Relaxed structures from a DFT study of these cases:
- the reaction C3H9OSi* + H2O → C3H10OSi + OH* at a full inhibitor layer of (dimethylamino)trimethylsilane (bound by SiMe3(NMe2) + H* → SiC3H9* + C2H7N; 2.8 per nm²) on Cu2O(100) with 5.6 bridging OH per nm² (a model of copper's native oxide)
- the reaction C3H9Si* + H2O → C3H10OSi + H* at a full inhibitor layer of (dimethylamino)trimethylsilane (bound by SiMe3(NMe2) + H* → SiC3H9* + C2H7N; 2.8 per nm²) on Cu2O(100) with 5.6 bridging OH per nm² (a model of copper's native oxide)
- H2O adsorbed on a full inhibitor layer of (dimethylamino)trimethylsilane (bound by SiMe3(NMe2) + H* → SiC3H9* + C2H7N; 2.8 per nm²) on Cu2O(100) with 5.6 bridging OH per nm² (a model of copper's native oxide)

They can include metastable forms and reference structures, such as a clean host or a free molecule. Learned potentials proposed many of the starting structures, and made any amorphous part.

A slab (C9Cu64H40O40Si3), relaxed in r2SCAN+rVV10 with the first 56 atoms held:
156
Lattice="11.9648 0 0 0 11.9648 0 0 0 27.5" pbc="T T F"
H 2.984 0.804 6.008
H 8.967 0.816 6.012
H 5.975 3.802 6.002
H 11.955 3.81 6.005
H 2.991 6.791 6.003
H 8.97 6.787 6
H 5.982 9.79 6.003
H 11.963 9.783 6.015
O 5.976 2.989 6.521
O 11.957 2.994 6.521
O 2.989 5.976 6.522
O 8.971 5.975 6.521
O 5.98 8.975 6.521
O 11.962 8.967 6.53
O 2.984 11.954 6.526
O 8.966 11.963 6.525
Cu 1.565 0.014 7.71
Cu 4.402 0.014 7.711
Cu 7.549 0.019 7.711
Cu 10.384 0.017 7.71
Cu 1.411 3.013 7.706
Cu 4.558 3.011 7.706
Cu 7.394 3.013 7.707
Cu 10.54 3.014 7.707
Cu 1.57 6.001 7.706
Cu 4.406 5.999 7.708
Cu 7.552 5.999 7.706
Cu 10.388 6.001 7.708
Cu 1.416 8.988 7.714
Cu 4.563 8.997 7.706
Cu 7.397 8.995 7.708
Cu 10.542 8.988 7.713
O 5.975 0.001 8.656
O 2.984 2.989 8.651
O 8.967 2.991 8.653
O 5.98 5.982 8.652
O 11.962 5.983 8.652
O 2.992 8.972 8.655
O 8.968 8.971 8.656
O 11.957 11.963 8.655
Cu 2.983 1.487 9.713
Cu 5.978 1.505 9.71
Cu 8.969 1.488 9.714
Cu 11.959 1.503 9.708
Cu 2.985 4.491 9.708
Cu 5.98 4.481 9.716
Cu 8.97 4.493 9.71
Cu 11.96 4.482 9.714
Cu 2.989 7.469 9.715
Cu 5.978 7.486 9.708
Cu 8.969 7.469 9.718
Cu 11.961 7.485 9.71
Cu 2.986 10.476 9.71
Cu 5.977 10.463 9.717
Cu 8.969 10.476 9.71
Cu 11.958 10.46 9.715
O 5.915 2.988 10.789
O 11.919 2.991 10.787
O 3.033 5.978 10.79
O 8.958 5.977 10.795
O 0.028 8.97 10.794
O 5.993 8.969 10.792
O 2.991 11.963 10.788
O 8.991 11.963 10.787
Cu 4.413 2.992 11.85
Cu 10.406 3.009 11.834
Cu 10.495 11.951 11.848
Cu 1.507 0.001 11.867
Cu 1.432 3.012 11.873
Cu 7.397 2.987 11.868
Cu 1.542 5.999 11.862
Cu 4.511 5.988 11.889
Cu 7.484 5.963 11.898
Cu 10.465 6.001 11.855
Cu 7.493 8.942 11.851
Cu 10.498 8.946 11.861
Cu 1.523 8.978 11.868
Cu 4.522 8.98 11.888
Cu 4.48 11.913 11.864
Cu 7.503 11.933 11.864
O 2.926 3.027 12.933
O 8.904 3.015 12.903
O 0.025 6.026 12.893
O 8.992 8.914 12.912
O 3.021 9.007 12.942
O 5.993 11.861 12.908
O 0.018 11.96 12.936
O 5.997 5.961 12.983
Cu 2.888 1.431 13.849
Cu 9.077 1.42 13.797
Cu 5.815 1.471 13.821
Cu 11.867 1.603 13.828
Cu 11.842 4.46 13.835
Cu 9.089 10.499 13.83
Cu 5.836 4.352 13.86
Cu 3.029 4.619 13.858
Cu 8.977 4.575 13.871
Cu 3.068 7.445 13.899
Cu 8.998 7.365 13.896
Cu 0.037 7.568 13.886
Cu 6.149 10.327 13.901
Cu 0.036 10.38 13.879
Cu 2.914 10.571 13.897
Cu 6.128 7.511 13.958
O 5.625 2.89 14.969
O 11.669 3.034 14.981
O 9.173 11.953 14.962
O 2.766 0.032 15.063
O 3.073 6.026 15.076
O 8.956 5.96 15.099
O 6.331 8.937 15.095
O 0.017 8.972 15.086
H 10.023 11.954 15.421
H 3.916 5.998 15.547
H 9.765 5.948 15.626
H 0.836 8.975 15.597
H 3.521 0.074 15.663
H 2.431 2.6 16.253
H 8.322 3.41 16.298
H 8.139 1.662 16.471
Si 5.956 2.817 16.589
Si 0.032 3.049 16.602
H 2.134 4.313 16.565
H 7.233 11.43 16.575
Si 6.307 9.105 16.744
H 5.296 0.439 16.768
H 0.011 0.593 16.796
C 7.788 2.627 16.847
H 5.823 5.246 16.787
H 4.058 10.2 16.807
C 1.855 3.3 16.867
H 7.595 6.98 16.871
H 11.478 5.431 16.955
H 3.94 8.454 16.99
H 8.43 10.274 17.113
H 10.375 1.263 17.202
H 4.271 4.506 17.246
C 7.378 10.557 17.21
C 5.056 1.351 17.323
C 11.453 1.409 17.307
H 3.974 1.495 17.322
C 5.356 4.417 17.327
H 10.023 4.448 17.254
C 4.528 9.333 17.276
C 11.105 4.494 17.384
C 7.017 7.589 17.573
H 8.063 2.702 17.903
H 2.145 3.159 17.912
H 6.244 6.959 18.014
H 7.204 10.852 18.25
H 5.366 1.175 18.357
H 11.693 1.332 18.37
H 5.628 4.521 18.38
H 7.691 7.891 18.379
H 4.443 9.451 18.36
H 11.307 4.538 18.458

A slab (C9Cu64H40O40Si3), relaxed in r2SCAN+rVV10 with the first 56 atoms held:
156
Lattice="11.9648 0 0 0 11.9648 0 0 0 27.5" pbc="T T F"
H 2.984 0.804 6.008
H 8.967 0.816 6.012
H 5.975 3.802 6.002
H 11.955 3.81 6.005
H 2.991 6.791 6.003
H 8.97 6.787 6
H -0.001 9.783 6.015
H 5.982 9.79 6.003
O 5.976 2.989 6.521
O 11.957 2.994 6.521
O 2.989 5.976 6.522
O 8.971 5.975 6.521
O 5.98 8.975 6.521
O 11.962 8.967 6.53
O 2.984 11.954 6.526
O 8.966 11.963 6.525
Cu 1.565 0.014 7.71
Cu 4.402 0.014 7.711
Cu 7.549 0.019 7.712
Cu 10.384 0.017 7.71
Cu 1.411 3.013 7.706
Cu 4.558 3.011 7.706
Cu 7.394 3.013 7.707
Cu 10.54 3.014 7.707
Cu 1.57 6.001 7.706
Cu 4.406 5.999 7.708
Cu 7.552 5.999 7.706
Cu 10.388 6.001 7.708
Cu 1.416 8.988 7.714
Cu 4.563 8.997 7.706
Cu 7.397 8.995 7.708
Cu 10.542 8.988 7.713
O 5.975 0.001 8.656
O 2.984 2.988 8.651
O 8.967 2.99 8.653
O 5.98 5.982 8.652
O 11.962 5.983 8.652
O 2.992 8.972 8.655
O 8.968 8.971 8.656
O 11.957 11.963 8.655
Cu 2.983 1.487 9.714
Cu 5.978 1.505 9.71
Cu 8.969 1.488 9.714
Cu 11.958 1.503 9.708
Cu 2.985 4.491 9.708
Cu 5.98 4.481 9.716
Cu 8.97 4.493 9.71
Cu 11.96 4.482 9.714
Cu 2.989 7.469 9.715
Cu 5.978 7.486 9.708
Cu 8.969 7.469 9.718
Cu 11.961 7.485 9.71
Cu 2.986 10.476 9.71
Cu 5.977 10.464 9.717
Cu 8.969 10.476 9.71
Cu 11.958 10.46 9.715
O 5.914 2.988 10.789
O 11.921 2.991 10.787
O 3.03 5.978 10.79
O 8.956 5.977 10.795
O 0.029 8.97 10.794
O 5.994 8.97 10.793
O 2.987 11.963 10.789
O 8.988 11.963 10.787
Cu 4.411 2.991 11.849
Cu 10.407 3.007 11.833
Cu 1.502 0.001 11.867
Cu 1.432 3.01 11.875
Cu 7.395 2.989 11.868
Cu 1.54 5.995 11.864
Cu 4.509 5.99 11.89
Cu 7.481 5.965 11.897
Cu 10.463 5.999 11.855
Cu 7.495 8.943 11.852
Cu 10.499 8.946 11.861
Cu 1.524 8.977 11.87
Cu 4.523 8.981 11.891
Cu 4.476 11.915 11.865
Cu 7.5 11.936 11.864
Cu 10.492 11.949 11.85
O 2.926 3.026 12.934
O 8.904 3.014 12.899
O 0.021 6.022 12.896
O 8.994 8.915 12.912
O 3.022 9.003 12.945
O 5.99 11.868 12.909
O 0.014 11.957 12.938
O 5.995 5.966 12.984
Cu 9.067 1.421 13.797
Cu 5.809 1.477 13.826
Cu 11.858 1.599 13.831
Cu 11.832 4.458 13.84
Cu 9.086 10.499 13.832
Cu 2.883 1.431 13.852
Cu 5.832 4.359 13.867
Cu 3.028 4.619 13.856
Cu 8.971 4.576 13.867
Cu 3.066 7.442 13.903
Cu 8.993 7.365 13.896
Cu 0.034 7.564 13.888
Cu 6.142 10.337 13.908
Cu 0.03 10.377 13.883
Cu 2.914 10.568 13.9
Cu 6.123 7.515 13.961
O 5.612 2.897 14.974
O 11.652 3.03 14.984
O 9.157 11.954 14.963
O 2.76 0.03 15.064
O 3.067 6.021 15.08
O 8.945 5.96 15.097
O 6.327 8.944 15.098
O 0.01 8.969 15.088
H 10.004 11.96 15.429
H 9.751 5.946 15.628
H 3.91 5.991 15.553
H 0.828 8.974 15.6
H 3.515 0.074 15.665
H 2.408 2.572 16.248
H 8.294 3.445 16.31
H 8.134 1.692 16.46
Si 5.94 2.822 16.595
Si 0.015 3.037 16.606
H 2.125 4.286 16.562
H 7.228 11.433 16.593
Si 6.308 9.104 16.748
H 5.296 0.44 16.765
H 11.947 0.579 16.801
H 5.795 5.249 16.799
H 7.563 6.96 16.848
H 4.062 10.202 16.827
C 7.774 2.647 16.852
C 1.84 3.275 16.866
H 11.471 5.42 16.957
H 3.94 8.453 16.992
H 8.431 10.276 17.115
H 10.348 1.258 17.198
C 7.379 10.555 17.22
C 5.045 1.348 17.32
C 11.426 1.399 17.308
H 3.962 1.486 17.309
C 5.332 4.417 17.337
H 10.015 4.441 17.264
H 4.247 4.503 17.258
C 4.53 9.328 17.286
C 11.097 4.485 17.391
C 7.021 7.582 17.566
H 8.053 2.712 17.907
H 2.135 3.133 17.909
H 6.253 6.969 18.037
H 7.729 7.876 18.345
H 7.209 10.84 18.263
H 5.347 1.174 18.356
H 11.659 1.322 18.373
H 5.605 4.519 18.39
H 4.448 9.436 18.371
H 11.302 4.533 18.464
